Relaxed surfaces of TcPb13S14 (R-3)

Miller indices refer to the conventional cell with roughly a = 11.0 Å, c = 20.3 Å. A slab's termination, or an adsorbate's site, needn't be the most stable one. Unless it was free, the lattice is the bulk crystal's, which may come from another functional.

A (3-1-24) slab (52 Pb, 56 S and 4 Tc atoms, net moment 6.6 μB), relaxed in r2SCAN+rVV10 with the first 56 atoms held:
112
Lattice="9.2841 0 0 -3.8652 26.1084 0 0 0 24.1555" pbc="T T F"
S 2.665 17.883 10.162
S 6.939 0.86 10.458
S 0.916 2.328 10.535
S 6.507 10.218 10.535
S 0.896 12.186 10.53
Pb 3.589 20.512 10.521
Tc 0 0 10.607
Pb 3.672 1.785 10.601
Pb 7.43 3.723 10.588
S 4.66 4.567 10.623
S -0.914 6.554 10.649
Pb 5.522 7.441 10.632
Pb 0.029 9.303 10.611
Pb 3.658 11.159 10.606
Pb -1.933 13.054 10.607
Pb 1.761 14.949 10.608
Pb 5.39 16.806 10.603
Pb -0.103 18.667 10.581
S 6.333 19.555 10.565
S 0.759 21.542 10.591
Pb -2.012 22.386 10.625
Pb 1.746 24.323 10.612
Pb 1.83 5.596 10.692
S 4.522 13.923 10.683
S -1.088 15.891 10.679
S 4.503 23.781 10.678
S -1.52 25.248 10.756
S 2.754 8.226 11.051
S 9.24 0.153 13.104
S 0.364 9.238 13.4
Pb 6.472 0.937 13.523
S 3.623 1.825 13.507
Pb 0.879 2.782 13.463
S 7.334 3.812 13.533
Tc 2.709 8.378 13.549
Pb 6.382 10.163 13.543
S 3.626 10.706 13.477
Pb 0.856 12.101 13.53
S -0.067 18.596 13.477
Pb 6.368 19.537 13.548
S 3.606 20.564 13.473
Pb 0.777 21.433 13.549
Pb 4.47 23.328 13.55
Pb -1.184 25.184 13.545
Pb 4.563 4.656 13.567
S 1.793 6.051 13.62
Pb -0.963 6.593 13.554
S -1.915 12.945 13.565
Pb 4.539 13.975 13.634
S 1.796 14.932 13.591
Pb -1.053 15.82 13.575
Pb 2.738 17.681 13.553
S -2.052 22.301 13.625
S 1.621 24.269 13.621
S 5.055 7.518 13.698
S 5.463 16.604 13.993
Pb 6.524 0.923 7.728
S 0.021 9.449 7.707
S 0.346 18.553 7.719
S 3.517 20.007 7.682
S 3.759 1.788 7.802
Pb 0.943 2.801 7.796
S 7.466 3.802 7.778
Pb 4.635 4.629 7.825
Pb -0.938 6.495 7.839
Pb 6.498 10.278 7.762
S 3.618 11.101 7.781
Pb 0.881 12.054 7.751
S 7.293 13.128 7.797
Pb 4.593 13.982 7.849
S 1.787 15.399 7.791
Pb -0.888 15.967 7.838
Pb 6.215 19.54 7.762
Pb 0.73 21.44 7.787
S -2.009 22.273 7.828
S 1.72 24.264 7.829
S 1.824 5.517 7.901
S 5.503 7.441 7.865
S 4.979 16.841 7.911
Tc 2.645 17.716 7.88
Pb 4.466 23.433 7.917
Pb -1.118 25.175 7.931
Pb 2.782 8.405 8.036
S 5.424 25.985 8.171
S 2.704 8.501 15.984
Pb 5.347 26.081 16.119
Pb -0.038 9.312 16.224
Pb 3.662 11.054 16.238
S 3.149 17.646 16.244
S 6.49 0.937 16.29
Pb 3.648 1.883 16.316
S 0.886 2.862 16.255
Pb 7.358 3.749 16.33
S 6.408 10.223 16.327
S 0.854 12.214 16.327
Tc 5.483 16.771 16.275
Pb -0.268 18.519 16.317
Pb 3.535 20.505 16.307
S 4.528 4.576 16.377
Pb 1.767 5.578 16.36
S 8.235 6.591 16.353
Pb 5.47 7.455 16.427
Pb -1.886 13.047 16.368
Pb 1.913 14.947 16.393
S -1.502 15.934 16.437
S 6.341 19.088 16.364
S 0.836 21.359 16.358
Pb -2.037 22.433 16.404
S 4.51 23.386 16.375
Pb 1.631 24.209 16.393
S -1.177 25.038 16.449
S 4.612 14.48 16.474

A (3-1-24) slab (52 Pb, 56 S and 4 Tc atoms, net moment 8.3 μB), relaxed in r2SCAN+rVV10 with the first 56 atoms held:
112
Lattice="9.2841 0 0 -3.8652 26.1084 0 0 0 29.1425" pbc="T T F"
S 5.374 7.558 12.656
S 3.606 1.861 13.024
Pb 6.298 10.187 13.015
S 5.783 16.644 12.951
S -0.239 18.111 13.029
S 5.352 26.001 13.028
Pb 6.368 0.834 13.099
Pb 0.777 2.729 13.1
Pb 4.47 4.624 13.101
Pb 8.1 6.481 13.096
Pb 2.606 8.342 13.074
S -0.242 9.23 13.058
S 3.469 11.217 13.084
Pb 0.698 12.061 13.119
Pb 4.456 13.998 13.106
Tc -1.156 15.783 13.1
Pb 2.517 17.568 13.095
Pb 6.275 19.506 13.082
S 3.504 20.35 13.116
S -2.07 22.337 13.142
Pb 4.366 23.225 13.126
Pb -1.127 25.086 13.104
S 7.232 3.598 13.176
S 1.621 5.566 13.172
S 7.212 13.456 13.172
S 1.19 14.923 13.249
Pb 0.674 21.38 13.186
S 1.598 24.009 13.545
S -1.2 15.936 15.598
S -0.792 25.022 15.893
S 6.335 0.381 15.971
Pb 3.565 1.776 16.024
Pb 5.447 7.356 16.046
S 2.642 8.271 15.97
Pb -0.207 9.212 16.041
S 6.315 10.239 15.966
Pb 3.486 11.108 16.042
Pb 7.179 13.003 16.043
Pb 1.525 14.859 16.038
Pb 5.316 16.72 16.017
S 2.468 17.608 16
Pb -0.276 18.565 15.957
S 6.178 19.595 16.026
Pb -2.119 22.377 16.048
Tc 1.554 24.162 16.042
Pb 5.226 25.947 16.037
S 0.794 2.62 16.058
Pb 7.249 3.65 16.128
S 4.505 4.607 16.084
Pb 1.657 5.495 16.068
S 0.657 11.976 16.119
S 4.331 13.944 16.114
Pb 3.407 20.439 16.061
S 0.637 21.834 16.114
S 3.899 23.302 16.191
S 8.173 6.279 16.487
S 2.254 5.68 7.279
Pb 3.067 8.193 7.423
Pb 4.758 4.882 7.671
S 5.59 7.419 7.796
Pb 1.628 5.517 10.029
S 3.043 8.31 10.138
Tc 5.404 7.468 10.233
Pb -0.43 9.129 10.2
S 6.264 9.83 10.218
Pb 5.345 16.738 10.24
S 0.639 2.821 10.279
S 4.448 5.178 10.325
Pb 3.403 11.204 10.271
S 0.72 11.992 10.265
S 4.485 13.998 10.327
S 2.647 17.508 10.326
Pb -0.223 18.705 10.265
S -2.896 19.713 10.274
Pb 3.366 20.588 10.292
Pb -2.269 22.365 10.342
Pb 8.86 0.162 10.37
Pb 7.291 3.247 10.423
S 7.73 6.542 10.413
Pb 7.254 13.106 10.381
Pb 1.627 14.865 10.359
S 4.363 23.159 10.423
S 0.683 21.256 10.459
S -1.1 15.652 10.673
S 1.498 24.293 18.47
S 5.818 7.295 18.729
Pb 6.256 10.59 18.719
S 5.319 16.786 18.719
S -0.285 18.689 18.683
Pb 6.293 0.731 18.761
S -0.185 8.659 18.818
Pb 4.688 13.675 18.772
Pb 2.667 17.58 18.801
S -2.249 22.437 18.816
Pb -1.23 25.08 18.783
S 5.197 25.947 18.816
S 3.543 1.845 18.877
Pb 0.861 2.632 18.872
S 7.283 4.006 18.925
Pb 4.693 4.708 18.942
Tc 8.144 6.369 18.909
S 3.624 11.016 18.863
Pb 6.316 19.357 18.851
S 3.294 20.232 18.868
Pb 0.621 21.24 18.878
Pb 4.337 23.207 18.902
S 1.22 5.527 19.004
Pb 2.635 8.32 19.113
S 7.957 6.418 21.347
Pb -0.495 8.954 21.471
Pb 1.197 5.643 21.72
S 2.009 8.157 21.864

A (2-1-13) slab (39 Pb, 42 S and 3 Tc atoms, net moment 7 μB), relaxed in r2SCAN+rVV10 with the first 33 atoms held:
84
Lattice="9.2841 0 0 2.7095 17.9725 0 0 0 26.9814" pbc="T T F"
S 4.503 13.259 11.19
Pb 11.031 13.806 11.213
S 7.764 14.694 11.506
Tc 5.419 15.567 11.5
S 3.073 16.44 11.494
Pb 9.091 17.329 11.787
S 6.335 17.875 11.811
Pb 0.856 1.27 12.091
S 7.369 2.097 12.264
Pb 4.539 3.102 12.501
S 1.796 4.053 12.614
Pb 8.231 4.932 12.744
Pb 2.738 6.771 13.027
S 9.217 7.687 13.102
S 5.463 5.637 13.285
Pb 6.368 8.603 13.326
S 3.606 9.629 13.42
Pb 10.061 10.473 13.637
S 7.232 11.317 13.855
Pb 4.47 12.343 13.948
S 5.374 15.309 13.989
S 10.905 13.259 14.173
Pb 8.1 14.175 14.247
Pb 2.606 16.014 14.531
S 9.042 16.893 14.66
Pb 6.298 17.844 14.774
S 0.759 0.876 15.011
Pb 7.273 1.703 15.183
S 4.503 3.071 15.464
Pb 1.746 3.617 15.487
S 7.764 4.506 15.78
Tc 5.419 5.379 15.774
S 3.073 6.252 15.768
S 4.805 7.101 7.422
S 3.741 10.466 7.361
Pb 6.281 9.433 7.526
S 9.883 8.668 7.553
Pb 9.984 11.412 7.893
Tc 2.884 8.335 8.078
S 7.292 12.324 8.124
Pb 4.481 13.291 8.369
S 11.019 14.198 8.495
Pb 8.161 14.996 8.696
Pb 2.647 16.913 8.796
S 9.189 17.793 9.044
S 5.453 15.871 9.072
Pb 3.627 0.746 9.16
S 0.868 1.664 9.34
Pb 7.322 2.56 9.48
Pb 1.713 4.391 9.739
S 4.54 3.439 9.753
Pb 5.418 6.247 9.907
S 8.225 5.332 9.984
S 2.587 7.081 10.122
Pb 9.144 8.08 10.174
S 6.341 9.07 10.313
Pb 3.561 10.045 10.283
S 10.043 11.042 10.692
Pb 7.258 11.805 10.896
Pb 9.091 7.171 16.066
S 6.324 7.739 16.18
Pb 3.617 9.109 16.369
S 10.071 9.915 16.559
Pb 7.345 11.031 16.805
S 4.469 11.892 16.816
Pb 10.95 12.916 16.971
S 8.194 13.666 17.124
S 2.54 15.543 17.27
Pb 5.473 14.486 17.516
Pb 9.085 16.5 17.458
S 6.295 17.525 17.521
Pb 0.859 0.377 17.779
S 7.22 1.286 17.966
Pb 4.476 2.223 18.121
S 5.377 5.05 18.138
S 1.562 3.073 18.221
Pb 8.14 3.964 18.437
Pb 2.707 5.927 18.594
S 9.169 6.969 18.907
Pb 6.31 7.836 19.067
S 3.492 8.5 19.132
Pb 10.17 9.44 19.281
S 7.016 10.48 19.493
Pb 4.8 12.002 19.533

A (01-12) slab (26 Pb, 28 S and 2 Tc atoms, net moment 3.5 μB), relaxed in r2SCAN+rVV10 with the first 30 atoms held:
56
Lattice="9.2841 0 0 0 11.0489 0 0 0 30.2772" pbc="T T F"
S 6.211 10.242 11.451
S 2.052 4.83 11.647
Pb 4.814 3.921 12.13
Pb 0.193 9.535 12.065
S 2.949 9.041 12.299
S 7.663 3.162 12.691
Pb 1.184 2.347 13.114
Pb 5.719 7.888 13.086
S 3.91 1.201 13.315
S 8.49 7.192 13.565
Pb 6.678 0.76 14.087
Pb 2.035 6.358 14.172
S 0.242 0 14.546
S 4.779 5.524 14.645
Pb 2.986 10.216 15.019
Pb 7.627 4.764 15.104
S 5.815 9.381 15.626
S 1.111 4.324 15.876
Pb 3.837 3.178 16.077
Pb 8.586 8.685 16.105
S 6.642 2.362 16.5
S 2.072 7.533 16.892
Pb 0.207 1.604 17.062
Pb 4.828 7.038 17.126
S 2.969 0.695 17.545
S 8.094 6.332 17.74
Pb 5.798 0 18.072
Tc 1.156 5.524 18.072
S 3.501 4.717 18.404
S 8.627 10.354 18.599
Pb 4.799 0.823 7.527
S 7.315 0.009 7.752
Pb 1.075 10.383 8.446
S 3.783 9.831 8.972
Pb 6.641 8.688 9.129
S 0.129 8.12 9.555
S 4.766 1.959 9.961
Pb 7.427 1.407 10.161
Pb 3.01 7.065 10.262
S 1.515 0.756 10.744
S 5.691 6.253 10.724
Tc 3.839 11.031 11.132
Pb 8.533 5.567 11.269
Pb 6.741 3.972 19.001
Pb 2.083 9.437 18.969
S 0.249 3.559 19.266
S 4.948 8.654 19.467
Pb 7.645 7.982 19.935
Pb 3.032 2.339 20.077
S 1.14 6.711 20.222
S 5.727 1.785 20.462
Pb 3.885 6.227 20.851
S 6.722 5.452 21.476
Pb 0.207 4.693 21.723
S 3.144 3.974 22.362
Pb 5.685 3.255 22.704

A (10-11) slab (26 Pb, 28 S and 2 Tc atoms, net moment 4.2 μB), relaxed in r2SCAN+rVV10 with the first 28 atoms held:
56
Lattice="9.2841 0 0 -2.7095 8.8799 0 0 0 31.4961" pbc="T T F"
Pb 3.894 5.028 11.576
S 3.821 8.42 11.747
Tc 6.575 2.006 12.172
S 6.619 4.472 12.598
Pb 6.546 7.864 12.769
S -0.364 1.764 13.011
Pb 0.103 4.802 13.423
S 0.067 7.688 13.67
Pb 2.902 1.805 13.946
S 2.951 4.689 14.304
S 5.658 1.68 14.478
Pb 2.916 7.656 14.614
Pb 5.695 4.541 15.251
S 5.678 7.469 15.626
Pb 8.428 1.58 15.87
S -0.759 4.497 16.282
Pb -0.777 7.449 16.497
S 1.915 1.522 16.713
Pb 2.012 4.439 17.125
S 2.052 7.43 17.369
Pb 4.745 1.477 17.744
Pb 4.814 7.242 18.381
S 4.782 4.338 18.517
S 7.489 1.329 18.691
Pb 7.538 4.213 19.049
S -1.621 7.21 19.325
Pb 1.053 1.216 19.572
S 1.52 4.255 19.984
Pb -0.785 7.82 7.493
S 1.88 2.622 7.793
Pb 1.7 5.369 7.987
S 1.726 8.494 8.19
Pb 4.505 2.505 8.437
S 4.739 5.502 8.894
Pb 4.613 8.306 9.081
Pb 7.518 5.254 9.609
S 7.454 2.348 9.946
S -1.847 8.187 9.975
Pb 0.915 2.222 10.288
S 1.128 5.244 10.664
Pb 1.053 8.136 10.883
S 4.248 2.269 11.256
Pb 1.274 7.092 20.288
S 3.828 1.547 20.466
Tc 3.953 4.066 20.855
S 3.994 6.527 21.229
Pb 6.67 1.196 21.592
S 6.255 3.959 21.62
Pb 6.818 6.951 21.997
S 0.154 0.891 22.196
Pb 0.479 3.85 22.541
S 0.39 6.726 22.906
S 3.092 3.751 23.098
Pb 3.127 0.975 23.25
Pb 2.967 6.818 23.85
S 5.671 0.615 24.055
